Relaxed structures: CdIn4Sb4S

In CdIn4Sb4S, every Cd atom was replaced by Mg, Cu, Zn or Hg. Each began in the structure of CdIn4Sb4S, and the atoms and the lattice relaxed within its symmetry.

CdIn4Sb4S (R3m), relaxed in PBEsol (VASP):
{"group": "R3m", "cell": {"a": 4.544, "c": 55.01}, "sites": [["Cd", "3a", 0, 0, 0.9997], ["In", "3a", 0, 0, 0.2056], ["In", "3a", 0, 0, 0.4008], ["In", "3a", 0, 0, 0.6076], ["In", "3a", 0, 0, 0.8032], ["S", "3a", 0, 0, 0.6532], ["Sb", "3a", 0, 0, 0.05], ["Sb", "3a", 0, 0, 0.2569], ["Sb", "3a", 0, 0, 0.4522], ["Sb", "3a", 0, 0, 0.8546]]}

MgIn4Sb4S (R3m), relaxed in PBEsol (VASP):
{"group": "R3m", "cell": {"a": 4.526, "c": 54.953}, "sites": [["In", "3a", 0, 0, 0.197], ["In", "3a", 0, 0, 0.3916], ["In", "3a", 0, 0, 0.5995], ["In", "3a", 0, 0, 0.7943], ["Mg", "3a", 0, 0, 0.0013], ["S", "3a", 0, 0, 0.3456], ["Sb", "3a", 0, 0, 0.1454], ["Sb", "3a", 0, 0, 0.548], ["Sb", "3a", 0, 0, 0.7427], ["Sb", "3a", 0, 0, 0.9507]]}

CuIn4Sb4S (R3m), unstable to distortion according to a learned potential, relaxed in PBEsol (VASP):
{"group": "R3m", "cell": {"a": 4.441, "c": 54.099}, "sites": [["Cu", "3a", 0, 0, 0.9971], ["In", "3a", 0, 0, 0.2078], ["In", "3a", 0, 0, 0.3975], ["In", "3a", 0, 0, 0.6131], ["In", "3a", 0, 0, 0.8026], ["S", "3a", 0, 0, 0.6582], ["Sb", "3a", 0, 0, 0.0439], ["Sb", "3a", 0, 0, 0.2594], ["Sb", "3a", 0, 0, 0.4496], ["Sb", "3a", 0, 0, 0.8545]]}

ZnIn4Sb4S (R3m), unstable to distortion according to a learned potential, relaxed in PBEsol (VASP):
{"group": "R3m", "cell": {"a": 4.508, "c": 54.268}, "sites": [["In", "3a", 0, 0, 0.2062], ["In", "3a", 0, 0, 0.3989], ["In", "3a", 0, 0, 0.6096], ["In", "3a", 0, 0, 0.8025], ["S", "3a", 0, 0, 0.6557], ["Sb", "3a", 0, 0, 0.0475], ["Sb", "3a", 0, 0, 0.2581], ["Sb", "3a", 0, 0, 0.4508], ["Sb", "3a", 0, 0, 0.8545], ["Zn", "3a", 0, 0, 0.9999]]}

CuIn4Sb4S (R3m), held on the lattice of CdIn4Sb4S, relaxed in r2SCAN (VASP):
{"group": "R3m", "cell": {"a": 4.574, "c": 55.354}, "sites": [["Cu", "3a", 0, 0, 0.9985], ["In", "3a", 0, 0, 0.2073], ["In", "3a", 0, 0, 0.3976], ["In", "3a", 0, 0, 0.6122], ["In", "3a", 0, 0, 0.8025], ["S", "3a", 0, 0, 0.6568], ["Sb", "3a", 0, 0, 0.045], ["Sb", "3a", 0, 0, 0.2591], ["Sb", "3a", 0, 0, 0.4501], ["Sb", "3a", 0, 0, 0.8547]]}

CuIn4Sb4S (R3m), held on the lattice of CdIn4Sb4S, relaxed in PBEsol (VASP):
{"group": "R3m", "cell": {"a": 4.545, "c": 55.003}, "sites": [["Cu", "3a", 0, 0, 0.998], ["In", "3a", 0, 0, 0.2075], ["In", "3a", 0, 0, 0.3975], ["In", "3a", 0, 0, 0.6126], ["In", "3a", 0, 0, 0.8025], ["S", "3a", 0, 0, 0.6574], ["Sb", "3a", 0, 0, 0.0445], ["Sb", "3a", 0, 0, 0.2593], ["Sb", "3a", 0, 0, 0.4499], ["Sb", "3a", 0, 0, 0.8547]]}
